Relaxed structures: Fm-3m TaC(100) on Ia-3 In2O3(100)

10 cells of TaC(100) on 1 of In2O3(100), with [021] along [001]; the film is strained by +1.9% and +1.9% in the plane and −0.3% along its normal. The learned potential PET-MAD placed the film on the substrate, for up to three pairs of terminations. DFT then relaxed up to 6 Å on each side of the interface, with the rest of the substrate held and the rest of the film rigid, and the same atoms of each slab alone.

The interface (60 C, 64 In, 96 O and 60 Ta atoms), relaxed in r2SCAN+rVV10:
280
Lattice="10.1503 0 0 0 10.1503 0 0 0 50.4" pbc="T T F"
O 6.409 3.886 7.647
O 8.836 6.259 7.646
In 5.575 2.577 8.855
In 7.619 5.078 8.879
In 9.663 7.572 8.856
In 2.544 0 9.408
O 3.721 1.761 9.549
O 1.368 8.387 9.547
O 6.556 1.081 9.914
O 8.963 3.626 9.89
O 6.267 6.527 9.887
O 8.681 9.07 9.91
O 1.162 1.143 10.394
O 3.92 9.009 10.399
O 6.185 3.774 10.497
O 9.039 6.376 10.494
In 7.704 2.471 11.159
In 7.526 7.684 11.157
In 5.189 0.315 11.261
In 2.545 2.448 11.311
In 9.93 4.764 11.342
In 5.3 5.39 11.339
In 2.536 7.704 11.311
In 10.041 9.839 11.26
O 3.901 3.886 12.175
O 1.177 6.267 12.176
O 9.044 1.218 12.261
O 6.186 8.935 12.261
O 1.169 3.529 12.514
O 3.909 6.622 12.514
O 3.561 1.08 12.566
O 1.516 9.072 12.566
O 6.309 1.545 12.718
O 8.54 3.906 12.693
O 6.691 6.246 12.692
O 8.921 8.608 12.717
In 2.538 5.075 13.422
In 7.613 0.001 13.477
In 4.769 2.532 13.78
In 9.796 2.534 13.797
In 0.306 7.62 13.781
In 5.43 7.617 13.796
In 2.538 0 14.14
In 7.613 5.076 14.17
O 1.201 1.568 14.898
O 6.276 3.507 14.898
O 8.949 6.643 14.898
O 3.874 8.582 14.898
O 8.582 1.111 14.989
O 3.507 3.964 14.989
O 1.568 6.186 14.989
O 6.643 9.04 14.989
O 3.964 1.201 15.356
O 9.04 3.874 15.356
O 6.186 6.276 15.356
O 1.111 8.949 15.356
In 0 0.34 16.325
In 2.538 2.538 16.325
In 7.613 2.538 16.325
In 5.075 4.735 16.325
In 0 5.415 16.325
In 2.538 7.613 16.325
In 7.613 7.613 16.325
In 5.075 9.81 16.325
O 6.186 1.201 17.295
O 1.111 3.874 17.295
O 3.964 6.276 17.295
O 9.04 8.949 17.295
O 1.568 1.111 17.662
O 6.643 3.964 17.662
O 8.582 6.186 17.662
O 3.507 9.04 17.662
O 8.949 1.568 17.752
O 3.874 3.507 17.752
O 1.201 6.643 17.752
O 6.276 8.582 17.752
In 7.613 0 18.522
In 2.538 5.075 18.522
In 0.34 2.538 18.863
In 5.415 2.538 18.863
In 4.735 7.613 18.863
In 9.81 7.613 18.863
In 2.538 0 19.203
In 7.613 5.075 19.203
O 3.874 1.568 19.973
O 8.949 3.507 19.973
O 6.276 6.643 19.973
O 1.201 8.582 19.973
O 6.643 1.111 20.064
O 1.568 3.964 20.064
O 3.507 6.186 20.064
O 8.582 9.04 20.064
O 1.111 1.201 20.431
O 6.186 3.874 20.431
O 9.04 6.276 20.431
O 3.964 8.949 20.431
In 5.075 0.34 21.4
In 2.538 2.538 21.4
In 7.613 2.538 21.4
In 0 4.735 21.4
In 5.075 5.415 21.4
In 2.538 7.613 21.4
In 7.613 7.613 21.4
In 0 9.81 21.4
O 9.04 1.201 22.37
O 3.964 3.874 22.37
O 1.111 6.276 22.37
O 6.186 8.949 22.37
O 3.507 1.111 22.737
O 8.582 3.964 22.737
O 6.643 6.186 22.737
O 1.568 9.04 22.737
O 6.276 1.568 22.827
O 1.201 3.507 22.827
O 3.874 6.643 22.827
O 8.949 8.582 22.827
In 7.613 0.001 23.585
In 2.538 5.075 23.552
In 4.72 2.519 23.933
In 0.356 7.629 23.93
In 9.839 2.525 23.954
In 5.386 7.625 23.952
In 2.539 -0.001 24.272
In 7.611 5.073 24.297
O 3.453 3.908 25.044
O 1.622 6.241 25.044
O 8.633 1.091 25.126
O 1.231 1.554 25.052
O 3.844 8.593 25.051
O 6.593 9.06 25.12
O 6.267 3.486 25.183
O 8.96 6.66 25.176
O 3.994 1.187 25.481
O 8.963 3.88 25.536
O 6.258 6.266 25.534
O 1.08 8.959 25.479
In 4.924 4.779 26.306
In 0.149 5.369 26.302
In 7.574 2.358 26.449
In 7.651 7.789 26.435
In 0.044 0.322 26.515
In 5.032 9.82 26.518
In 2.632 2.417 26.573
In 2.442 7.732 26.572
O 1.099 3.79 27.269
O 3.976 6.36 27.274
O 6.324 1.005 27.433
O 8.895 9.142 27.43
O 1.08 6.551 27.744
O 3.989 3.6 27.751
O 1.477 1.082 27.852
O 3.585 9.073 27.852
O 8.769 1.876 28.142
O 6.429 8.282 28.099
In 2.536 5.078 28.356
In 7.603 10.139 28.803
In 0.406 2.511 28.902
In 4.66 7.65 28.908
O 1.921 3.65 29.77
O 3.134 6.521 29.769
C 10.117 2.533 31.539
C 5.095 7.653 31.533
C 7.087 3.585 31.633
C 8.128 6.603 31.631
C 6.047 0.557 31.665
C 3.061 1.518 31.677
Ta 2.1 3.54 31.666
C 4.085 4.538 31.704
C 0.979 5.648 31.704
Ta 2.961 6.642 31.664
C 2.004 8.667 31.678
Ta 7.12 8.662 31.743
C 9.171 9.633 31.666
Ta 1.008 0.484 31.828
Ta 8.097 1.533 31.752
Ta 5.087 2.547 31.823
Ta 9.123 4.61 31.831
Ta 6.092 5.577 31.829
Ta 10.129 7.639 31.823
Ta 4.054 9.702 31.826
C 1.015 0.508 33.878
Ta 6.144 0.469 33.928
C 8.13 1.559 33.853
Ta 0.008 2.569 33.921
C 5.073 2.553 33.89
Ta 7.108 3.501 33.934
C 2.015 3.555 33.895
C 9.118 4.607 33.875
Ta 3.963 4.65 33.94
Ta 1.097 5.534 33.941
C 6.095 5.579 33.874
C 3.051 6.632 33.894
Ta 8.105 6.69 33.933
Ta 5.067 7.623 33.919
C 10.144 7.634 33.889
C 7.086 8.629 33.85
C 4.047 9.678 33.876
Ta 9.066 9.711 33.928
Ta 3.023 1.625 33.954
Ta 2.044 8.562 33.953
Ta 1.021 0.508 36.074
C 6.081 0.524 36.129
C 3.043 1.538 36.138
Ta 8.113 1.559 36.084
Ta 5.079 2.556 36.09
C 10.146 2.552 36.121
Ta 2.028 3.54 36.109
C 7.097 3.567 36.128
C 4.06 4.586 36.135
Ta 9.11 4.593 36.068
C 1.005 5.602 36.136
Ta 6.104 5.593 36.068
Ta 3.037 6.648 36.109
C 8.117 6.619 36.128
C 5.069 7.634 36.12
Ta 10.137 7.631 36.09
C 2.02 8.649 36.138
Ta 7.102 8.629 36.084
Ta 4.043 9.677 36.073
C 9.134 9.663 36.129
C 1.01 0.525 38.322
Ta 6.085 0.525 38.322
Ta 3.04 1.54 38.322
C 8.115 1.54 38.322
C 5.07 2.555 38.322
Ta 10.145 2.555 38.322
C 2.025 3.57 38.322
Ta 7.1 3.57 38.322
Ta 4.055 4.585 38.322
C 9.13 4.585 38.322
Ta 1.01 5.6 38.322
C 6.085 5.6 38.322
C 3.04 6.615 38.322
Ta 8.115 6.615 38.322
Ta 5.07 7.63 38.322
C 10.145 7.63 38.322
Ta 2.025 8.645 38.322
C 7.1 8.645 38.322
C 4.055 9.66 38.322
Ta 9.13 9.66 38.322
Ta 1.01 0.526 40.486
Ta 8.116 1.541 40.486
Ta 5.071 2.556 40.486
Ta 2.026 3.571 40.486
Ta 9.131 4.586 40.486
Ta 6.086 5.601 40.486
Ta 3.041 6.616 40.486
Ta 10.146 7.631 40.486
Ta 7.101 8.646 40.486
Ta 4.056 9.661 40.486
C 6.086 0.525 40.558
C 3.041 1.54 40.558
C 10.146 2.555 40.558
C 7.101 3.57 40.558
C 4.056 4.585 40.558
C 1.01 5.6 40.558
C 8.116 6.615 40.558
C 5.071 7.63 40.558
C 2.026 8.645 40.558
C 9.131 9.66 40.558
Ta 6.089 0.521 42.606
Ta 3.044 1.536 42.606
Ta -0.001 2.552 42.606
Ta 7.104 3.567 42.606
Ta 4.059 4.582 42.606
Ta 1.014 5.597 42.606
Ta 8.119 6.612 42.606
Ta 5.074 7.627 42.606
Ta 2.029 8.642 42.606
Ta 9.134 9.657 42.606
C 1.014 0.524 42.816
C 8.119 1.539 42.816
C 5.074 2.554 42.816
C 2.029 3.569 42.816
C 9.134 4.584 42.816
C 6.089 5.599 42.816
C 3.044 6.614 42.816
C 10.149 7.63 42.816
C 7.104 8.645 42.816
C 4.059 9.66 42.816

The strained slab of Fm-3m TaC(100) alone (60 C and 60 Ta atoms), relaxed in r2SCAN+rVV10:
120
Lattice="10.1503 0 0 0 10.1503 0 0 0 25.6" pbc="T T F"
C 6.079 0.516 7.219
C 3.034 1.531 7.219
C 10.139 2.546 7.219
C 7.094 3.561 7.219
C 4.049 4.576 7.219
C 1.004 5.591 7.219
C 8.109 6.606 7.219
C 5.064 7.621 7.219
C 2.019 8.636 7.219
C 9.124 9.651 7.219
Ta 1.004 0.516 7.41
Ta 8.109 1.531 7.41
Ta 5.064 2.546 7.41
Ta 2.019 3.561 7.41
Ta 9.124 4.576 7.41
Ta 6.079 5.591 7.41
Ta 3.034 6.606 7.41
Ta 10.139 7.621 7.41
Ta 7.094 8.636 7.41
Ta 4.049 9.651 7.41
C 1.004 0.516 9.468
Ta 6.079 0.516 9.528
Ta 3.034 1.531 9.528
C 8.109 1.531 9.468
C 5.064 2.546 9.468
Ta 10.139 2.546 9.528
C 2.019 3.561 9.468
Ta 7.094 3.561 9.528
Ta 4.049 4.576 9.528
C 9.124 4.576 9.468
Ta 1.004 5.591 9.528
C 6.079 5.591 9.468
C 3.034 6.606 9.468
Ta 8.109 6.606 9.528
Ta 5.064 7.621 9.528
C 10.139 7.621 9.468
Ta 2.019 8.636 9.528
C 7.094 8.636 9.468
C 4.049 9.651 9.468
Ta 9.124 9.651 9.528
Ta 1.004 0.518 11.671
C 6.08 0.519 11.717
C 3.034 1.534 11.717
Ta 8.11 1.533 11.671
Ta 5.064 2.548 11.671
C 10.14 2.549 11.717
Ta 2.019 3.563 11.671
C 7.095 3.564 11.717
C 4.05 4.579 11.717
Ta 9.125 4.579 11.671
C 1.004 5.594 11.717
Ta 6.08 5.593 11.671
Ta 3.034 6.609 11.671
C 8.11 6.609 11.717
C 5.065 7.624 11.717
Ta 10.14 7.624 11.671
C 2.02 8.639 11.717
Ta 7.095 8.639 11.671
Ta 4.049 9.654 11.671
C 9.125 9.654 11.717
C 1.004 0.516 13.904
Ta 6.079 0.516 13.904
Ta 3.034 1.531 13.904
C 8.109 1.531 13.904
C 5.064 2.546 13.904
Ta 10.139 2.546 13.904
C 2.019 3.561 13.904
Ta 7.094 3.561 13.904
Ta 4.049 4.576 13.904
C 9.124 4.576 13.904
Ta 1.004 5.591 13.904
C 6.079 5.591 13.904
C 3.034 6.606 13.904
Ta 8.109 6.606 13.904
Ta 5.064 7.621 13.904
C 10.139 7.621 13.904
Ta 2.019 8.636 13.904
C 7.094 8.636 13.904
C 4.049 9.651 13.904
Ta 9.124 9.651 13.904
Ta 1.004 0.516 16.069
C 6.079 0.515 16.14
C 3.034 1.53 16.14
Ta 8.11 1.531 16.069
Ta 5.064 2.546 16.069
C 10.139 2.546 16.14
Ta 2.019 3.562 16.069
C 7.095 3.561 16.14
C 4.049 4.575 16.14
Ta 9.125 4.577 16.069
C 1.004 5.59 16.14
Ta 6.08 5.591 16.069
Ta 3.034 6.607 16.069
C 8.11 6.606 16.14
C 5.064 7.621 16.14
Ta 10.14 7.622 16.069
C 2.019 8.636 16.14
Ta 7.095 8.637 16.069
Ta 4.049 9.652 16.069
C 9.124 9.651 16.14
Ta 6.083 0.512 18.188
Ta 3.038 1.527 18.188
Ta 10.143 2.542 18.188
Ta 7.098 3.557 18.188
Ta 4.053 4.572 18.188
Ta 1.008 5.587 18.188
Ta 8.113 6.602 18.188
Ta 5.068 7.617 18.188
Ta 2.023 8.632 18.188
Ta 9.128 9.647 18.188
C 1.008 0.515 18.398
C 8.113 1.53 18.398
C 5.068 2.545 18.398
C 2.023 3.56 18.398
C 9.128 4.575 18.398
C 6.083 5.59 18.398
C 3.038 6.605 18.398
C 10.143 7.62 18.398
C 7.098 8.635 18.398
C 4.053 9.65 18.398

The interface (60 C, 64 In, 96 O and 60 Ta atoms), relaxed in r2SCAN+rVV10:
280
Lattice="10.1503 0 0 0 10.1503 0 0 0 48" pbc="T T F"
O 9.063 6.175 6.766
In 9.81 7.582 7.974
In 8.007 5.124 8.183
In 4.911 7.549 8.292
O 1.586 8.314 8.418
In 2.464 0.05 8.506
O 6.762 7.004 8.526
O 3.758 1.6 8.87
O 9.254 3.575 8.981
O 6.848 0.972 9.065
O 3.711 6.112 9.072
O 8.887 9.05 9.062
O 6.502 4.15 9.254
O 4.015 9.008 9.372
O 1.096 1.173 9.515
O 9.12 6.37 9.645
In 7.719 2.528 10.091
In 5.231 0.528 10.206
In 2.558 7.486 10.319
In 2.567 2.405 10.437
In 5.186 5.231 10.405
In 7.685 7.775 10.369
In 10.044 4.728 10.517
In 10.078 9.917 10.49
O 3.969 3.799 11.308
O 1.167 6.225 11.327
O 6.163 8.992 11.287
O 9.011 1.278 11.38
O 6.661 6.248 11.625
O 1.588 8.976 11.572
O 3.58 1.018 11.687
O 6.303 1.668 11.748
O 1.238 3.496 11.68
O 8.538 3.937 11.75
O 3.912 6.586 11.773
O 8.939 8.676 11.905
In 7.537 0.091 12.55
In 2.576 5.068 12.559
In 4.767 2.494 12.907
In 9.784 2.545 12.905
In 0.34 7.61 12.888
In 5.429 7.638 12.856
In 7.593 5.089 13.223
In 2.547 10.12 13.213
O 1.201 1.568 13.986
O 6.276 3.507 13.986
O 8.949 6.643 13.986
O 3.874 8.582 13.986
O 8.582 1.111 14.076
O 3.507 3.964 14.076
O 1.568 6.186 14.076
O 6.643 9.04 14.076
O 3.964 1.201 14.443
O 9.04 3.874 14.443
O 6.186 6.276 14.443
O 1.111 8.949 14.443
In 0 0.34 15.413
In 2.538 2.538 15.413
In 7.613 2.538 15.413
In 5.075 4.735 15.413
In 0 5.415 15.413
In 2.538 7.613 15.413
In 7.613 7.613 15.413
In 5.075 9.81 15.413
O 6.186 1.201 16.382
O 1.111 3.874 16.382
O 3.964 6.276 16.382
O 9.04 8.949 16.382
O 1.568 1.111 16.749
O 6.643 3.964 16.749
O 8.582 6.186 16.749
O 3.507 9.04 16.749
O 8.949 1.568 16.84
O 3.874 3.507 16.84
O 1.201 6.643 16.84
O 6.276 8.582 16.84
In 7.613 0 17.61
In 2.538 5.075 17.61
In 0.34 2.538 17.95
In 5.415 2.538 17.95
In 4.735 7.613 17.95
In 9.81 7.613 17.95
In 2.538 0 18.291
In 7.613 5.075 18.291
O 3.874 1.568 19.061
O 8.949 3.507 19.061
O 6.276 6.643 19.061
O 1.201 8.582 19.061
O 6.643 1.111 19.151
O 1.568 3.964 19.151
O 3.507 6.186 19.151
O 8.582 9.04 19.151
O 1.111 1.201 19.518
O 6.186 3.874 19.518
O 9.04 6.276 19.518
O 3.964 8.949 19.518
In 5.075 0.34 20.488
In 2.538 2.538 20.488
In 7.613 2.538 20.488
In 0 4.735 20.488
In 5.075 5.415 20.488
In 2.538 7.613 20.488
In 7.613 7.613 20.488
In 0 9.81 20.488
O 9.04 1.201 21.457
O 3.964 3.874 21.457
O 1.111 6.276 21.457
O 6.186 8.949 21.457
O 3.507 1.111 21.825
O 8.582 3.964 21.825
O 6.643 6.186 21.825
O 1.568 9.04 21.825
O 6.276 1.568 21.915
O 1.201 3.507 21.915
O 3.874 6.643 21.915
O 8.949 8.582 21.915
In 7.6 0.024 22.689
In 2.537 5.078 22.695
In 4.754 2.524 23.012
In 9.79 2.548 23.008
In 0.359 7.607 23.039
In 5.38 7.673 23.004
In 2.575 10.063 23.349
In 7.639 5.127 23.354
O 1.164 1.462 23.957
O 6.286 3.598 24.029
O 8.548 1.185 24.238
O 1.587 6.206 24.214
O 3.823 8.505 24.177
O 6.557 9.127 24.195
O 3.534 3.913 24.254
O 8.94 6.674 24.307
O 3.993 1.157 24.564
O 9.038 3.933 24.634
O 6.223 6.389 24.551
O 1.093 8.903 24.568
In 2.48 2.365 25.352
In 5.035 4.944 25.407
In 10.09 0.238 25.475
In 7.546 2.631 25.535
In 0.09 5.437 25.533
In 7.553 7.794 25.513
In 4.914 9.659 25.724
In 2.468 7.721 25.828
O 1.332 3.853 26.229
O 6.131 1.175 26.389
O 8.93 9.012 26.507
O 3.764 6.059 26.583
O 1.476 1.03 26.681
O 6.358 4.037 26.737
O 0.972 6.677 27.028
O 6.281 8.514 27.032
O 3.396 9.138 27.006
O 8.774 1.643 27.081
In 7.497 10.133 27.584
In 0.447 2.453 27.684
In 5.259 2.593 27.722
In 2.279 5.146 27.665
O 3.191 3.152 28.009
O 9.792 4.363 28.094
C 7.022 0.101 29.927
C 0.895 2.104 29.965
Ta 2.971 3.072 30.034
Ta 9.864 4.316 29.952
C 1.95 5.215 29.972
C 2.939 8.212 30.037
C 10.058 9.253 30.028
C 3.929 1.077 30.066
C 7.982 3.158 30.104
C 4.998 4.19 30.108
C 8.983 6.254 30.065
C 5.971 7.199 30.057
Ta 1.978 0.036 30.165
Ta 9.066 1.086 30.22
Ta 6.934 5.218 30.236
Ta 4.003 6.237 30.232
Ta 0.896 7.267 30.159
Ta 7.987 8.191 30.22
Ta 4.952 9.199 30.167
Ta 6.076 2.126 30.265
C 1.903 0.113 32.247
C 0.931 7.22 32.245
Ta 6.936 0.131 32.333
Ta 3.959 1.129 32.314
C 9.041 1.113 32.278
C 5.997 2.145 32.339
Ta 0.943 2.223 32.288
C 2.937 3.15 32.254
Ta 4.913 4.055 32.328
C 10.039 4.162 32.256
Ta 1.843 5.123 32.287
C 6.97 5.188 32.293
C 3.956 6.189 32.276
Ta 9.083 6.161 32.349
Ta 6.028 7.239 32.349
C 8.02 8.233 32.275
Ta 2.939 8.258 32.328
C 4.955 9.225 32.255
Ta 10.027 9.223 32.318
Ta 8.078 3.193 32.355
Ta 1.92 0.071 34.459
C 7.002 0.102 34.517
C 3.958 1.114 34.524
Ta 9.074 1.106 34.475
C 0.909 2.139 34.501
Ta 6.004 2.15 34.503
Ta 2.917 3.143 34.487
C 8.012 3.144 34.534
C 4.955 4.173 34.524
Ta 10.002 4.179 34.504
C 1.919 5.185 34.496
Ta 6.978 5.201 34.482
Ta 3.958 6.216 34.468
C 9.028 6.205 34.535
Ta 0.913 7.234 34.451
C 5.981 7.221 34.533
C 2.942 8.213 34.525
Ta 8.018 8.201 34.462
Ta 4.96 9.229 34.463
C 10.037 9.236 34.52
C 1.922 0.105 36.715
Ta 6.997 0.105 36.715
Ta 3.952 1.12 36.715
C 9.027 1.12 36.715
Ta 0.907 2.135 36.715
C 5.982 2.135 36.715
C 2.937 3.15 36.715
Ta 8.012 3.15 36.715
Ta 4.967 4.165 36.715
C 10.042 4.165 36.715
Ta 1.922 5.18 36.715
C 6.997 5.18 36.715
C 3.952 6.195 36.715
Ta 9.027 6.195 36.715
C 0.907 7.21 36.715
Ta 5.982 7.21 36.715
Ta 2.937 8.225 36.715
C 8.012 8.225 36.715
C 4.967 9.24 36.715
Ta 10.042 9.24 36.715
Ta 1.923 0.106 38.879
Ta 9.028 1.121 38.879
Ta 5.983 2.136 38.879
Ta 2.938 3.151 38.879
Ta 10.043 4.166 38.879
Ta 6.998 5.181 38.879
Ta 3.953 6.196 38.879
Ta 0.908 7.211 38.879
Ta 8.013 8.226 38.879
Ta 4.968 9.241 38.879
C 6.998 0.105 38.951
C 3.953 1.12 38.951
C 0.907 2.135 38.951
C 8.013 3.15 38.951
C 4.968 4.165 38.951
C 1.923 5.18 38.951
C 9.028 6.195 38.951
C 5.983 7.21 38.951
C 2.938 8.225 38.951
C 10.043 9.24 38.951
Ta 7.001 0.101 40.999
Ta 3.956 1.116 40.999
Ta 0.911 2.131 40.999
Ta 8.016 3.146 40.999
Ta 4.971 4.161 40.999
Ta 1.926 5.176 40.999
Ta 9.031 6.191 40.999
Ta 5.986 7.206 40.999
Ta 2.941 8.221 40.999
Ta 10.046 9.236 40.999
C 1.926 0.104 41.209
C 9.031 1.119 41.209
C 5.986 2.134 41.209
C 2.941 3.149 41.209
C 10.046 4.164 41.209
C 7.001 5.179 41.209
C 3.956 6.194 41.209
C 0.911 7.209 41.209
C 8.016 8.224 41.209
C 4.971 9.239 41.209
